Relaxed structures from a DFT study of interstitial H in amorphous Ga-Zn oxide (Ga:Zn = 1:1)

They can include metastable forms and reference structures, such as a clean host or a free molecule. Learned potentials proposed many of the starting structures, and made any amorphous part.

A periodic cell (Ga36HO90Zn36, charge +1), relaxed in r2SCAN:
163
Lattice="12.6926 0 0 0 12.6926 0 0 0 12.6926" pbc="T T T"
Zn 10.647 2.793 0.098
O 11.003 7.874 0.126
O 4.268 9.32 0.054
O 5.53 3.03 0.278
O 11.616 4.742 0.334
O 7.659 12.643 0.302
O 2.032 3.464 0.361
Ga 7.365 6.796 0.38
O 4.322 12.558 0.375
O 8.673 2.953 0.724
Ga 1.219 1.871 0.763
Ga 2.496 9.198 0.753
Zn 7.282 10.699 0.769
O 8.888 5.868 0.871
O 9.282 10.435 1.118
O 12.182 2.297 1.309
Ga 8.188 1.291 1.416
O 2.223 10.975 1.357
O 11.954 11.786 1.456
O 4.015 5.415 1.559
O 6.104 7.243 1.621
Ga 5.116 8.768 1.566
O 0.618 8.905 1.615
Ga 3.353 12.363 1.915
Ga 5.778 2.982 2.134
Zn 2.837 4.05 2.092
Ga 10.18 11.675 2.092
O 2.135 1.066 2.164
Zn 12.148 4.226 2.217
O 3.394 8.347 2.234
O 6.084 10.168 2.239
Ga 0.596 10.708 2.158
O 9.696 0.725 2.279
Zn 8.715 4.471 2.329
O 6.697 4.539 2.384
O 6.751 1.509 2.537
Ga 5.402 5.861 2.656
Ga 12.532 7.882 2.92
Zn 11.146 1.824 2.959
O 10.444 3.638 3.101
O 4.269 3.034 3.186
O 1.264 3.855 3.179
O 12.371 6.001 3.173
O 10.806 8.21 3.351
O 4.18 12.125 3.586
Zn 6.021 0.249 3.831
Zn 1.636 1.982 3.817
Ga 2.77 7.93 3.898
O 0.717 10.893 3.942
O 10.336 11.365 3.94
O 8.811 5.509 4.044
Zn 10.451 6.476 4.034
O 7.89 8.697 4.03
Ga 6.753 10.089 3.997
O 7.594 11.769 4.002
O 5.555 6.681 4.25
O 12.515 1.313 4.292
Ga 1.156 5.405 4.27
O 2.865 6.131 4.314
Zn 9.689 9.339 4.299
O 0.953 7.957 4.364
Zn 7.457 6.869 4.572
Zn 12.093 12.03 4.583
Ga 4.424 2.769 4.998
Zn 9.984 4.105 4.962
O 3.094 9.319 5.031
Ga 3.857 10.98 5.059
Ga 8.962 11.845 5.226
O 5.773 1.55 5.313
Zn 1.16 9.668 5.408
O 5.636 10.542 5.446
O 2.735 2.128 5.48
Zn 4.35 6.235 5.664
O 0.701 4.621 5.834
O 10.672 2.707 6.047
O 4.51 4.297 6.046
O 10.581 5.861 6.003
O 9.292 10.188 5.997
Ga 12.154 1.667 6.106
O 2.715 11.598 6.416
O 11.828 12.528 6.426
O 7.68 6.748 6.499
O 8.55 0.327 6.586
Zn 1.953 3.569 6.775
Zn 2.392 0.774 6.884
Ga 6.663 1.466 6.905
O 12.626 9.641 6.895
Zn 12.194 5.562 6.97
Ga 9.286 6.393 7.189
O 4.632 7.299 7.242
Zn 6.057 10.731 7.347
Zn 9.627 1.859 7.389
O 0.792 2.005 7.351
O 7.902 2.759 7.407
Ga 9.381 9.638 7.72
Ga 12.204 11.297 7.725
Ga 4.64 4.115 7.867
Zn 6.442 7.088 7.854
O 0.659 6.695 8.019
O 6.219 12.679 7.978
O 5.346 2.42 8.078
O 9.841 7.905 8.134
Ga 0.53 8.472 8.209
Ga 2.858 11.076 8.343
O 2.909 4.029 8.413
O 4.556 10.183 8.379
O 7.73 10.248 8.402
Zn 8.245 12.151 8.37
Ga 3.932 8.43 8.493
O 2.231 9.17 8.538
O 10.549 10.899 8.502
O 3.253 0.274 8.607
O 8.921 5.103 8.578
Ga 7.434 3.98 8.685
O 11.719 4.529 8.663
O 5.975 5.126 8.651
O 10.936 1.486 8.791
O 0.94 11.486 8.896
Zn 12.493 2.674 8.966
Ga 4.893 0.945 9.105
Zn 0.511 5.536 9.543
O 7.145 7.62 9.639
Ga 10.267 4.612 9.78
O 12.557 8.907 9.893
Zn 9.112 7.508 9.952
O 8.602 0.253 10.069
O 4.208 7.59 10.097
Zn 11.031 10.194 10.236
H 6.796 2.352 10.335
O 0.909 3.614 10.325
Ga 2.765 3.596 10.26
Zn 5.672 6.366 10.345
Zn 7.261 9.446 10.32
Ga 10.062 1.348 10.386
O 7.342 3.172 10.356
Ga 1.22 10.227 10.534
Zn 2.288 0.37 10.572
O 3.486 1.952 10.623
O 2.858 11.179 10.601
O 5.871 0.91 10.672
O 10.161 6.13 10.812
O 9.427 9.343 10.798
O 10.118 3.168 10.874
O 3.605 5.06 10.998
Zn 2.694 6.961 11.009
Ga 7.236 12.52 11.232
O 0.884 6.283 11.292
O 6.492 10.822 11.421
O 12.368 10.912 11.443
Zn 12.63 7.976 11.746
O 1.742 8.789 11.795
Zn 4.448 10.981 11.793
O 1.021 0.708 12.036
O 10.72 0.806 12.001
O 6.488 5.581 11.954
Zn 4.669 1.508 12.168
Zn 7.358 3.786 12.229
Zn 0.693 4.533 12.168
Ga 12.162 12.454 12.364
Zn 4.631 4.783 12.562
Ga 10.45 6.096 12.64
O 7.785 8.495 12.598
Ga 9.55 9.035 12.642

A periodic cell (Ga36HO90Zn36, charge +1), relaxed in HSE06:
163
Lattice="12.6926 0 0 0 12.6926 0 0 0 12.6926" pbc="T T T"
Zn 10.642 2.79 0.093
O 10.999 7.868 0.117
O 4.266 9.329 0.063
O 5.53 3.028 0.287
O 11.615 4.745 0.332
O 7.657 12.648 0.302
O 2.015 3.46 0.376
Ga 7.367 6.793 0.387
O 4.308 12.565 0.376
O 8.668 2.948 0.721
Ga 1.209 1.869 0.775
Ga 2.497 9.206 0.757
Zn 7.287 10.699 0.768
O 8.89 5.87 0.869
O 9.288 10.435 1.112
O 12.176 2.298 1.312
Ga 8.185 1.293 1.415
O 2.222 10.971 1.379
O 11.949 11.774 1.442
O 4.021 5.405 1.565
O 6.097 7.241 1.614
Ga 5.113 8.765 1.565
O 0.613 8.904 1.619
Ga 3.347 12.367 1.918
Ga 5.783 2.986 2.138
Zn 2.84 4.04 2.094
Ga 10.18 11.679 2.081
O 2.134 1.071 2.169
Zn 12.148 4.23 2.217
O 3.391 8.341 2.223
O 6.09 10.152 2.239
Ga 0.588 10.703 2.155
O 9.695 0.723 2.267
Zn 8.717 4.483 2.334
O 6.698 4.539 2.385
O 6.753 1.516 2.535
Ga 5.405 5.859 2.652
Ga 12.528 7.882 2.918
Zn 11.137 1.831 2.958
O 10.446 3.644 3.105
O 4.28 3.035 3.192
O 1.265 3.861 3.186
O 12.379 6.004 3.173
O 10.815 8.208 3.373
O 4.181 12.123 3.582
Zn 6.019 0.262 3.834
Zn 1.625 1.985 3.823
Ga 2.766 7.934 3.885
O 0.677 10.879 3.936
O 10.315 11.376 3.93
O 8.821 5.513 4.048
O 7.881 8.705 4.046
Ga 6.741 10.088 3.999
O 7.576 11.765 4.02
Zn 10.467 6.473 4.051
O 5.561 6.663 4.246
O 12.507 1.308 4.295
Ga 1.162 5.413 4.267
O 2.864 6.145 4.313
Zn 9.677 9.351 4.281
O 0.956 7.949 4.351
Zn 7.458 6.867 4.578
Zn 12.072 12.031 4.58
Ga 4.421 2.774 5
Zn 9.98 4.1 4.965
O 3.083 9.33 5
Ga 3.854 10.981 5.055
Ga 8.948 11.841 5.228
O 5.774 1.565 5.316
Zn 1.149 9.656 5.389
O 5.625 10.531 5.444
O 2.74 2.125 5.482
Zn 4.351 6.235 5.661
O 0.724 4.649 5.84
O 10.677 2.694 6.037
O 10.582 5.853 6.015
O 9.307 10.196 5.994
Ga 12.155 1.654 6.109
O 4.5 4.294 6.054
O 2.734 11.6 6.42
O 11.852 12.52 6.431
O 7.687 6.736 6.502
O 8.549 0.325 6.583
Zn 1.959 3.569 6.769
Zn 2.398 0.772 6.891
Ga 6.656 1.475 6.907
O 12.644 9.63 6.898
Zn 12.201 5.564 6.976
Ga 9.287 6.389 7.192
O 4.634 7.307 7.242
O 0.79 2.011 7.343
Zn 6.043 10.737 7.345
Zn 9.622 1.86 7.374
O 7.894 2.759 7.412
Ga 9.386 9.643 7.711
Ga 12.217 11.281 7.72
Zn 6.443 7.081 7.846
Ga 4.642 4.112 7.87
O 0.653 6.701 8.032
O 6.217 12.687 7.971
O 5.344 2.42 8.08
O 9.827 7.908 8.127
Ga 0.546 8.474 8.216
Ga 2.862 11.074 8.344
O 2.917 4.021 8.416
O 4.555 10.179 8.385
O 7.737 10.255 8.389
Zn 8.229 12.159 8.37
Ga 3.937 8.427 8.498
O 2.241 9.167 8.541
O 10.567 10.882 8.495
O 3.263 0.269 8.612
O 5.975 5.121 8.65
O 8.921 5.098 8.575
Ga 7.434 3.981 8.684
O 11.713 4.535 8.674
O 10.925 1.497 8.789
O 0.95 11.472 8.889
Zn 12.486 2.682 8.956
Ga 4.894 0.947 9.105
Zn 0.505 5.537 9.549
O 7.147 7.628 9.632
Ga 10.259 4.611 9.782
Zn 9.116 7.511 9.949
O 12.572 8.909 9.896
O 8.598 0.258 10.07
O 4.209 7.577 10.093
Zn 11.038 10.185 10.23
H 6.801 2.351 10.328
O 0.912 3.614 10.321
Ga 2.763 3.594 10.257
Zn 5.693 6.381 10.345
Zn 7.278 9.46 10.304
Ga 10.058 1.35 10.38
O 7.333 3.175 10.351
Ga 1.224 10.227 10.533
Zn 2.295 0.367 10.589
O 3.484 1.953 10.623
O 2.855 11.179 10.605
O 5.875 0.911 10.667
O 10.143 6.121 10.817
O 9.433 9.341 10.803
O 10.111 3.166 10.867
O 3.587 5.05 11.015
Zn 2.702 6.953 11.02
Ga 7.236 12.525 11.235
O 0.884 6.285 11.293
O 6.502 10.828 11.418
O 12.373 10.919 11.43
Zn 12.64 7.977 11.75
O 1.747 8.796 11.804
Zn 4.45 10.984 11.799
O 10.733 0.806 11.982
O 6.487 5.586 11.96
O 1.02 0.706 12.051
Zn 4.674 1.511 12.163
Zn 7.351 3.782 12.227
Zn 0.696 4.534 12.163
Ga 12.164 12.452 12.358
Zn 4.636 4.783 12.564
Ga 10.448 6.093 12.638
O 7.798 8.483 12.603
Ga 9.552 9.03 12.643

A periodic cell (Ga36O90Zn36), relaxed in r2SCAN:
162
Lattice="12.6926 0 0 0 12.6926 0 0 0 12.6926" pbc="T T T"
O 4.214 9.369 0.043
Zn 10.679 2.832 0.126
O 10.987 7.935 0.134
O 5.571 2.986 0.243
O 7.575 0.018 0.3
Ga 7.367 6.7 0.347
O 1.986 3.477 0.376
O 11.67 4.849 0.417
O 4.297 12.573 0.449
O 8.69 2.981 0.702
Ga 1.18 1.877 0.765
Ga 2.454 9.237 0.762
Zn 7.21 10.801 0.814
O 8.915 5.89 0.932
O 9.191 10.437 1.127
O 12.159 2.308 1.348
Ga 8.195 1.329 1.395
O 2.171 11.003 1.381
O 11.87 11.81 1.408
O 6.063 7.216 1.535
Ga 5.09 8.755 1.511
O 4.016 5.372 1.554
O 0.586 8.929 1.627
Ga 3.305 12.378 1.958
Ga 5.777 2.988 2.116
Zn 2.818 4.029 2.092
Ga 0.518 10.746 2.126
Ga 10.121 11.675 2.091
O 2.086 1.083 2.184
O 3.371 8.332 2.212
O 6.042 10.14 2.24
O 9.657 0.728 2.314
Zn 12.146 4.247 2.257
Zn 8.701 4.463 2.318
O 6.681 4.549 2.388
O 6.782 1.549 2.56
Ga 5.391 5.873 2.642
Ga 12.525 7.899 2.939
Zn 11.113 1.833 2.985
O 10.428 3.651 3.11
O 4.266 3.009 3.182
O 1.26 3.873 3.208
O 12.368 6.019 3.225
O 10.793 8.215 3.35
O 4.163 12.141 3.61
Zn 6.013 0.264 3.806
Zn 1.609 2.003 3.845
Ga 2.775 7.942 3.897
O 0.639 10.905 3.918
O 10.303 11.356 3.939
O 8.787 5.509 4.046
Zn 10.432 6.476 4.026
O 7.863 8.68 4.007
Ga 6.716 10.064 3.993
O 7.558 11.746 3.974
O 5.534 6.713 4.228
O 12.494 1.334 4.32
Ga 1.16 5.418 4.303
O 2.869 6.145 4.341
Zn 9.658 9.328 4.29
O 0.96 7.978 4.37
Zn 7.441 6.859 4.581
Zn 12.05 12.059 4.596
Ga 4.412 2.762 5.004
Zn 9.944 4.122 4.969
O 3.083 9.346 5.013
Ga 3.855 11 5.084
Ga 8.918 11.829 5.209
O 5.735 1.515 5.316
Zn 1.149 9.704 5.389
O 2.71 2.159 5.514
O 5.624 10.515 5.456
Zn 4.37 6.211 5.673
O 0.708 4.634 5.866
O 10.643 2.717 6.022
O 10.572 5.887 5.99
O 9.232 10.167 5.984
Ga 12.134 1.7 6.141
O 4.61 4.28 6.057
O 2.687 11.614 6.418
O 11.799 12.557 6.441
O 7.67 6.745 6.506
O 8.527 0.31 6.566
Zn 2.349 0.796 6.915
Ga 6.661 1.444 6.892
Zn 1.91 3.572 6.861
O 12.61 9.662 6.878
Zn 12.185 5.608 6.965
Ga 9.278 6.375 7.199
O 7.86 2.792 7.325
O 4.644 7.233 7.289
Zn 9.574 1.875 7.351
O 0.732 2.028 7.425
Zn 6.073 10.693 7.357
Ga 9.338 9.611 7.708
Ga 12.17 11.302 7.716
Ga 4.714 4.054 7.88
Zn 6.456 7.009 7.898
O 6.234 12.635 7.94
O 0.668 6.744 8.004
O 5.35 2.344 8.102
O 9.822 7.897 8.143
Ga 0.525 8.516 8.213
O 2.972 4.036 8.412
O 4.544 10.188 8.381
O 7.711 10.219 8.421
Ga 2.83 11.078 8.353
Zn 8.302 12.122 8.375
Ga 3.937 8.427 8.491
O 2.24 9.177 8.491
O 10.496 10.908 8.455
O 3.222 0.278 8.611
O 11.715 4.614 8.64
O 8.948 5.105 8.575
O 10.725 1.582 8.849
Ga 7.544 3.852 8.797
O 6.047 4.986 8.77
O 0.905 11.491 8.885
Ga 4.919 0.831 9.062
Zn 12.322 2.713 9.088
Zn 0.526 5.57 9.52
O 7.113 7.587 9.657
Ga 10.287 4.695 9.809
O 12.528 8.972 9.885
Zn 9.08 7.533 9.972
O 8.558 0.175 10.096
O 4.205 7.603 10.11
Zn 10.969 10.263 10.216
O 8.023 2.972 10.337
Ga 2.768 3.632 10.259
O 0.918 3.688 10.3
Ga 9.72 1.642 10.422
Zn 5.629 6.311 10.351
Zn 7.232 9.392 10.396
Zn 2.254 0.42 10.589
Ga 1.146 10.312 10.571
O 2.804 11.224 10.619
O 5.601 0.534 10.714
O 3.415 1.992 10.695
O 9.4 9.383 10.794
O 10.625 3.287 10.904
O 10.134 6.191 10.86
O 3.622 5.088 11.013
Zn 2.681 7 11.011
Ga 7.185 12.483 11.22
O 0.883 6.331 11.279
O 12.275 11.014 11.415
O 6.511 10.755 11.531
Zn 12.593 8.006 11.722
O 1.681 8.861 11.803
Zn 4.438 11.057 11.797
O 6.514 5.47 11.915
O 0.907 0.757 12.017
O 10.514 0.897 11.997
Zn 7.378 3.634 12.045
Zn 0.664 4.556 12.144
Zn 4.633 1.488 12.163
Ga 11.987 12.572 12.306
O 7.798 8.363 12.488
Zn 4.657 4.742 12.562
Ga 9.497 9.047 12.634
Ga 10.46 6.144 12.685

A periodic cell (Ga36HO90Zn36, net moment 1 μB), relaxed in r2SCAN:
163
Lattice="12.6926 0 0 0 12.6926 0 0 0 12.6926" pbc="T T T"
O 4.286 9.417 0.049
Zn 10.691 2.752 0.129
O 10.987 7.88 0.122
O 5.592 3.021 0.187
O 7.621 0.001 0.298
Ga 7.365 6.764 0.341
O 2.008 3.455 0.404
O 11.647 4.783 0.402
O 4.309 12.617 0.441
O 8.709 2.963 0.651
Ga 2.531 9.235 0.75
Ga 1.205 1.86 0.809
Zn 7.261 10.762 0.762
O 8.897 5.885 0.873
O 9.252 10.441 1.103
Ga 8.198 1.332 1.386
O 12.167 2.281 1.353
O 2.221 10.98 1.412
O 4.022 5.396 1.538
Ga 5.144 8.799 1.53
O 11.937 11.752 1.493
O 6.097 7.251 1.567
O 0.625 8.891 1.608
Ga 3.332 12.392 1.958
Ga 5.785 3.006 2.061
Zn 2.823 4.065 2.116
Ga 10.151 11.679 2.088
O 2.099 1.074 2.234
O 3.423 8.344 2.206
O 6.089 10.194 2.237
Ga 0.587 10.686 2.181
O 9.682 0.735 2.275
Zn 12.137 4.24 2.257
Zn 8.707 4.49 2.303
O 6.694 4.562 2.35
O 6.781 1.57 2.535
Ga 5.403 5.884 2.625
Ga 12.54 7.895 2.934
Zn 11.108 1.836 2.997
O 4.285 3.033 3.145
O 10.409 3.651 3.106
O 1.25 3.9 3.214
O 12.351 6.024 3.193
O 10.825 8.261 3.373
O 4.191 12.147 3.608
Zn 6.025 0.303 3.812
Zn 1.592 2.031 3.859
Ga 2.81 7.931 3.879
O 10.312 11.397 3.945
O 8.79 5.552 4.018
Zn 10.442 6.508 4.008
O 7.912 8.75 3.979
Ga 6.756 10.125 3.993
O 0.669 10.851 3.966
O 7.58 11.81 4.004
O 5.551 6.731 4.208
O 12.482 1.332 4.32
Ga 1.141 5.467 4.309
O 2.886 6.129 4.311
Zn 9.701 9.383 4.325
O 0.991 7.934 4.361
Zn 7.455 6.932 4.529
Zn 12.085 12.046 4.577
Ga 4.427 2.796 4.966
Zn 9.941 4.147 4.962
O 3.105 9.331 5.004
Ga 3.869 10.993 5.066
Ga 8.943 11.889 5.234
O 5.755 1.567 5.311
Zn 1.178 9.655 5.431
O 2.737 2.181 5.482
O 5.643 10.536 5.456
Zn 4.384 6.238 5.647
O 0.697 4.67 5.866
O 10.601 5.899 5.948
O 10.634 2.737 6.035
O 4.615 4.311 6.02
O 9.268 10.236 6.015
Ga 12.102 1.677 6.147
O 7.715 6.952 6.45
O 2.685 11.605 6.388
O 11.806 12.526 6.421
O 8.522 0.372 6.587
Zn 1.905 3.579 6.814
Zn 2.351 0.797 6.857
Ga 6.64 1.509 6.911
O 12.608 9.641 6.893
Zn 12.087 5.392 7.053
Ga 9.326 6.517 7.113
O 4.657 7.299 7.229
O 0.76 2.026 7.343
O 7.861 2.845 7.346
Zn 9.57 1.929 7.398
Zn 6.061 10.743 7.361
Ga 9.365 9.698 7.746
Ga 12.184 11.3 7.718
Ga 4.676 4.111 7.844
Zn 6.477 7.122 7.837
O 6.2 0.004 7.954
O 5.344 2.419 8.109
O 0.462 6.666 8.088
O 9.882 7.985 8.125
Ga 0.487 8.45 8.21
Ga 2.84 11.083 8.317
O 2.942 4.056 8.378
O 8.973 5.261 8.436
O 4.53 10.19 8.354
O 7.721 10.296 8.435
Zn 8.209 12.209 8.381
Ga 3.922 8.43 8.464
O 2.213 9.146 8.46
O 10.553 10.931 8.537
O 3.228 0.287 8.554
Ga 7.521 4.095 8.65
O 10.853 1.412 8.745
O 11.578 4.399 8.722
O 5.986 5.128 8.666
O 0.933 11.481 8.879
Ga 4.865 0.932 9.098
Zn 12.407 2.63 9.171
Zn 0.228 5.573 9.646
O 7.163 7.626 9.626
H 0.633 1.3 9.77
Ga 10.009 4.432 9.869
Zn 9.146 7.435 9.905
O 12.59 8.921 9.91
O 8.532 0.342 10.071
O 4.181 7.594 10.073
Ga 2.757 3.648 10.215
Zn 11.049 10.177 10.249
O 8.206 3.593 10.27
O 0.915 3.744 10.339
Zn 5.672 6.401 10.323
Zn 2.096 0.447 10.415
Ga 10.095 1.284 10.417
Zn 7.311 9.423 10.384
Ga 1.239 10.238 10.549
O 3.405 1.982 10.603
O 2.83 11.255 10.586
O 5.66 0.673 10.71
O 10.139 6.037 10.816
O 9.448 9.306 10.781
O 10.706 3.015 10.894
O 3.59 5.082 11.008
Zn 2.663 6.94 10.976
Ga 7.194 12.547 11.229
O 0.846 6.322 11.333
O 6.535 10.809 11.47
O 12.389 10.875 11.476
Zn 12.65 8.034 11.821
O 1.775 8.809 11.802
Zn 4.445 11.102 11.783
O 6.471 5.566 11.915
O 10.637 0.618 12.036
Zn 7.425 3.754 12.034
O 1.036 0.639 12.137
Zn 4.58 1.533 12.135
Zn 0.697 4.554 12.202
Ga 12.157 12.409 12.405
Zn 4.661 4.779 12.539
O 7.78 8.457 12.54
Ga 10.463 6.091 12.634
Ga 9.528 9.03 12.632

A periodic cell (Ga36HO90Zn36, net moment 1 μB), relaxed in HSE06:
163
Lattice="12.6926 0 0 0 12.6926 0 0 0 12.6926" pbc="T T T"
Zn 10.663 2.767 0.119
O 10.988 7.871 0.118
O 4.269 9.407 0.088
O 5.645 3.075 0.245
O 4.013 12.659 0.208
O 7.565 0.006 0.312
O 1.969 3.46 0.42
O 11.624 4.795 0.406
Ga 7.362 6.798 0.375
O 8.702 2.965 0.66
Ga 2.516 9.2 0.803
Zn 7.297 10.72 0.755
Ga 1.137 1.91 0.897
O 8.876 5.901 0.913
O 9.271 10.46 1.066
Ga 8.179 1.34 1.384
O 12.106 2.322 1.393
O 2.2 10.972 1.383
O 11.932 11.714 1.438
O 4.032 5.413 1.554
O 6.099 7.272 1.607
Ga 5.135 8.805 1.571
O 0.629 8.888 1.642
Ga 3.288 12.401 1.908
Ga 5.794 3.044 2.121
Zn 2.82 4.081 2.1
Ga 10.153 11.701 2.05
O 3.422 8.336 2.237
O 6.091 10.21 2.228
Ga 0.578 10.682 2.181
O 9.669 0.746 2.26
O 2.081 1.077 2.251
Zn 12.105 4.277 2.269
Zn 8.69 4.537 2.366
O 6.688 4.59 2.427
O 6.76 1.574 2.528
Ga 5.392 5.908 2.658
Zn 11.044 1.888 3.026
Ga 12.537 7.891 2.966
O 4.278 3.06 3.17
O 10.382 3.704 3.153
O 1.25 3.889 3.209
O 12.376 6.028 3.249
O 10.814 8.247 3.349
O 4.202 12.144 3.523
Zn 6.038 0.323 3.838
Zn 1.591 2.038 3.881
Ga 2.778 7.936 3.903
O 0.709 10.95 3.949
O 10.31 11.392 3.893
Zn 10.433 6.522 4.043
O 7.898 8.775 3.979
Ga 6.767 10.161 3.981
O 7.598 11.832 4.017
O 8.767 5.585 4.084
O 5.516 6.743 4.244
O 12.466 1.384 4.321
Ga 1.139 5.402 4.336
Zn 9.692 9.4 4.273
O 2.835 6.147 4.351
O 0.975 8.031 4.377
Zn 12.063 12.115 4.481
Zn 7.424 6.968 4.562
Ga 4.419 2.825 4.988
Zn 9.912 4.172 5.02
O 3.139 9.339 4.992
Ga 3.882 11.003 5.006
Ga 8.981 11.902 5.23
O 5.738 1.586 5.33
Zn 1.216 9.745 5.403
O 5.646 10.585 5.427
O 2.735 2.189 5.499
Zn 4.341 6.249 5.679
O 0.686 4.631 5.9
O 10.597 5.94 5.973
O 9.336 10.248 5.997
Ga 12.086 1.686 6.146
O 10.64 2.77 6.078
O 4.597 4.325 6.053
O 11.624 12.549 6.315
O 2.72 11.576 6.364
O 7.715 7.043 6.476
O 8.521 0.372 6.579
Zn 2.417 0.777 6.826
Ga 6.64 1.524 6.921
Zn 1.876 3.528 6.862
O 12.649 9.656 6.889
Zn 12.116 5.492 7.045
Ga 9.303 6.525 7.127
O 4.588 7.318 7.272
Zn 6.05 10.778 7.332
O 0.732 1.949 7.387
Zn 9.573 1.905 7.397
O 7.868 2.846 7.352
Ga 12.011 11.282 7.541
Ga 9.322 9.666 7.713
Zn 6.433 7.128 7.825
Ga 4.661 4.118 7.873
O 6.21 0.022 7.959
O 0.589 6.704 8.064
O 9.886 7.984 8.134
O 5.38 2.45 8.151
Ga 0.51 8.477 8.21
Ga 2.95 11.133 8.314
O 2.937 4.001 8.408
O 8.932 5.272 8.433
O 4.572 10.167 8.378
O 7.708 10.296 8.4
Zn 8.201 12.212 8.368
O 3.297 0.277 8.497
Ga 3.895 8.445 8.528
O 10.514 10.894 8.515
Ga 7.496 4.089 8.649
O 2.191 9.284 8.615
O 0.83 11.689 8.601
O 11.541 4.537 8.728
O 5.974 5.149 8.665
O 10.892 1.392 8.752
H 0.803 12.608 8.885
Ga 4.867 0.967 9.121
Zn 12.326 2.726 9.076
Zn 0.295 5.545 9.598
O 7.152 7.65 9.615
Ga 9.975 4.472 9.873
Zn 9.133 7.45 9.907
O 12.609 8.909 9.917
O 8.572 0.314 10.067
O 4.158 7.578 10.112
Ga 2.736 3.558 10.235
Zn 11.083 10.184 10.225
O 0.902 3.639 10.31
O 8.18 3.614 10.27
Zn 5.71 6.433 10.328
Zn 7.348 9.454 10.322
Ga 10.111 1.293 10.407
O 2.827 11.194 10.532
O 3.497 1.937 10.63
Ga 1.331 10.074 10.611
O 5.727 0.665 10.7
O 9.471 9.328 10.781
O 10.675 3.035 10.874
O 10.049 6.044 10.861
O 3.578 4.995 11.024
Zn 2.685 6.81 11.001
Zn 2.554 0.308 11.226
Ga 7.248 12.534 11.225
O 0.845 6.267 11.304
O 12.496 10.964 11.329
O 6.555 10.803 11.449
Zn 4.543 10.982 11.723
Zn 12.644 7.936 11.811
O 6.469 5.61 11.942
O 1.774 8.73 11.866
O 10.646 0.616 12.019
Zn 4.796 1.588 12.146
Zn 7.461 3.809 12.051
O 0.964 0.741 12.187
Zn 0.64 4.49 12.153
Ga 12.158 12.4 12.374
Zn 4.678 4.807 12.553
O 7.797 8.478 12.567
Ga 9.546 9.032 12.621
Ga 10.428 6.091 12.659
